Relaxed structures: Fm-3m AgBr(100) on P63/mmc CuScO2(11-20)

4 cells of AgBr(100) on 1 of CuScO2(11-20), with [001] along [1-100]; the film is strained by −0.9% and −3.1% in the plane and +2.3% along its normal. The learned potential PET-MAD placed the film on the substrate, for up to three pairs of terminations. DFT then relaxed up to 6 Å on each side of the interface, with the rest of the substrate held and the rest of the film rigid, and the same atoms of each slab alone.

The interface (32 Ag, 32 Br, 24 Cu, 48 O and 24 Sc atoms), relaxed in r2SCAN+rVV10:
160
Lattice="5.5636 0 0 0 11.3781 0 0 0 56" pbc="T T F"
O 1.075 1.029 7.599
O 1.072 4.646 7.608
O 4.488 6.72 7.603
O 4.487 10.335 7.609
Cu 1.067 2.837 7.739
Sc 2.779 5.684 7.718
Cu 4.499 8.527 7.742
Sc 2.78 11.372 7.718
Sc 5.561 5.685 9.032
Sc 5.562 11.375 9.031
O 3.709 1.027 9.147
O 1.852 6.717 9.149
Cu 3.661 2.841 9.201
O 3.707 4.657 9.153
Cu 1.897 8.531 9.202
O 1.853 10.347 9.153
O 0.929 1.013 10.737
Cu 0.94 2.843 10.718
O 0.928 4.675 10.74
O 4.634 6.702 10.738
Cu 4.628 8.533 10.717
O 4.635 10.365 10.738
Sc 2.781 0.001 10.788
Sc 2.781 5.688 10.788
Sc 0 0 12.332
O 3.709 1.02 12.332
Cu 3.709 2.845 12.332
O 3.709 4.669 12.332
Sc 0 5.689 12.332
O 1.855 6.709 12.332
Cu 1.855 8.534 12.332
O 1.855 10.358 12.332
Sc 2.782 0 13.938
O 0.927 1.02 13.938
Cu 0.927 2.845 13.938
O 0.927 4.669 13.938
Sc 2.782 5.689 13.938
O 4.636 6.709 13.938
Cu 4.636 8.534 13.938
O 4.636 10.358 13.938
Sc 0 0 15.544
O 3.709 1.02 15.544
Cu 3.709 2.845 15.544
O 3.709 4.669 15.544
Sc 0 5.689 15.544
O 1.855 6.709 15.544
Cu 1.855 8.534 15.544
O 1.855 10.358 15.544
Sc 2.782 0 17.151
O 0.927 1.02 17.151
Cu 0.927 2.845 17.151
O 0.927 4.669 17.151
Sc 2.782 5.689 17.151
O 4.636 6.709 17.151
Cu 4.636 8.534 17.151
O 4.636 10.358 17.151
Sc 0 0 18.757
O 3.709 1.02 18.757
Cu 3.709 2.845 18.757
O 3.709 4.669 18.757
Sc 0 5.689 18.757
O 1.855 6.709 18.757
Cu 1.855 8.534 18.757
O 1.855 10.358 18.757
O 0.929 1.022 20.354
Cu 0.918 2.842 20.354
O 0.925 4.663 20.351
Sc 2.78 5.686 20.371
O 4.635 6.71 20.354
Cu 4.646 8.531 20.354
O 4.639 10.352 20.351
Sc 2.784 11.376 20.371
Sc 5.56 5.684 21.927
Sc 0.005 11.373 21.927
O 3.719 1.014 21.954
Cu 3.738 2.84 21.974
O 3.711 4.667 21.954
O 1.846 6.703 21.953
Cu 1.825 8.529 21.974
O 1.854 10.355 21.953
Cu 0.844 2.836 23.518
Cu 4.726 8.525 23.52
O 0.928 1.025 23.555
O 0.916 4.647 23.553
Sc 2.776 5.686 23.622
O 4.639 6.714 23.556
O 4.65 10.337 23.554
Sc 2.789 11.373 23.622
O 3.837 1.029 25.049
Cu 3.914 2.838 25.029
Sc 5.56 5.675 25.034
Cu 1.65 8.527 25.03
Sc 0.006 11.368 25.033
O 3.812 4.649 25.06
O 1.727 6.717 25.05
O 1.752 10.338 25.061
Ag 2.783 5.632 27.145
Ag 2.778 11.321 27.146
Ag 5.18 2.803 27.554
Ag 0.376 8.492 27.55
Br 2.414 2.777 27.657
Br 3.141 8.467 27.662
Br 0.014 5.64 27.776
Br 5.545 11.328 27.776
Br 5.419 2.787 30.525
Br 2.763 5.613 30.532
Br 0.133 8.476 30.526
Br 2.789 11.302 30.532
Ag 2.633 2.768 30.55
Ag 2.919 8.457 30.553
Ag 5.541 5.64 30.711
Ag 0.011 11.329 30.711
Br 2.777 2.747 33.501
Ag 5.558 2.747 33.501
Ag 2.777 5.591 33.501
Br 5.558 5.591 33.501
Br 2.777 8.435 33.501
Ag 5.558 8.435 33.501
Ag 2.777 11.28 33.501
Br 5.558 11.28 33.501
Ag 2.777 2.747 36.436
Br 5.558 2.747 36.436
Br 2.777 5.591 36.436
Ag 5.558 5.591 36.436
Ag 2.777 8.435 36.436
Br 5.558 8.435 36.436
Br 2.777 11.28 36.436
Ag 5.558 11.28 36.436
Br 2.777 2.747 39.371
Ag 5.558 2.747 39.371
Ag 2.777 5.591 39.371
Br 5.558 5.591 39.371
Br 2.777 8.435 39.371
Ag 5.558 8.435 39.371
Ag 2.777 11.28 39.371
Br 5.558 11.28 39.371
Ag 2.777 2.747 42.306
Br 5.558 2.747 42.306
Br 2.777 5.591 42.306
Ag 5.558 5.591 42.306
Ag 2.777 8.435 42.306
Br 5.558 8.435 42.306
Br 2.777 11.28 42.306
Ag 5.558 11.28 42.306
Br 2.778 2.746 45.17
Br 5.56 5.591 45.17
Br 2.778 8.435 45.17
Br 5.56 11.28 45.17
Ag 5.556 2.743 45.502
Ag 2.774 5.588 45.502
Ag 5.556 8.432 45.502
Ag 2.774 11.277 45.502
Ag 2.782 2.755 47.966
Ag 0 5.599 47.966
Ag 2.782 8.444 47.966
Ag 0 11.288 47.966
Br 0.001 2.757 48.372
Br 2.783 5.602 48.372
Br 0.001 8.446 48.372
Br 2.783 11.291 48.372

The strained slab of Fm-3m AgBr(100) alone (32 Ag and 32 Br atoms), relaxed in r2SCAN+rVV10:
64
Lattice="5.5636 0 0 0 11.3781 0 0 0 34.56" pbc="T T F"
Br 0.51 0.402 6.837
Br 3.292 3.246 6.835
Br 0.514 6.093 6.816
Br 3.301 8.934 6.815
Ag 3.349 0.492 7.404
Ag 0.57 3.341 7.41
Ag 3.354 6.178 7.4
Ag 0.582 9.03 7.416
Ag 2.727 2.634 9.617
Ag 5.5 5.477 9.578
Ag 2.72 8.321 9.574
Ag 5.513 11.167 9.619
Br 5.524 2.655 10.041
Br 2.735 5.501 10.037
Br 5.519 8.336 10.039
Br 2.747 11.181 10.038
Br 2.776 2.685 12.907
Ag 5.557 2.685 12.907
Ag 2.776 5.53 12.907
Br 5.557 5.53 12.907
Br 2.776 8.374 12.907
Ag 5.557 8.374 12.907
Ag 2.776 11.219 12.907
Br 5.557 11.219 12.907
Ag 2.776 2.685 15.842
Br 5.557 2.685 15.842
Br 2.776 5.53 15.842
Ag 5.557 5.53 15.842
Ag 2.776 8.374 15.842
Br 5.557 8.374 15.842
Br 2.776 11.219 15.842
Ag 5.557 11.219 15.842
Br 2.776 2.685 18.777
Ag 5.557 2.685 18.777
Ag 2.776 5.53 18.777
Br 5.557 5.53 18.777
Br 2.776 8.374 18.777
Ag 5.557 8.374 18.777
Ag 2.776 11.219 18.777
Br 5.557 11.219 18.777
Ag 2.776 2.685 21.712
Br 5.557 2.685 21.712
Br 2.776 5.53 21.712
Ag 5.557 5.53 21.712
Ag 2.776 8.374 21.712
Br 5.557 8.374 21.712
Br 2.776 11.219 21.712
Ag 5.557 11.219 21.712
Br 2.777 2.685 24.577
Br 5.559 5.529 24.577
Br 2.777 8.374 24.577
Br 5.559 11.219 24.577
Ag 5.555 2.682 24.909
Ag 2.773 5.526 24.909
Ag 5.555 8.371 24.909
Ag 2.773 11.215 24.909
Ag 2.781 2.693 27.373
Ag 5.562 5.538 27.373
Ag 2.781 8.382 27.373
Ag 5.562 11.227 27.373
Br 0 2.696 27.778
Br 2.782 5.54 27.778
Br 0 8.385 27.778
Br 2.782 11.229 27.778
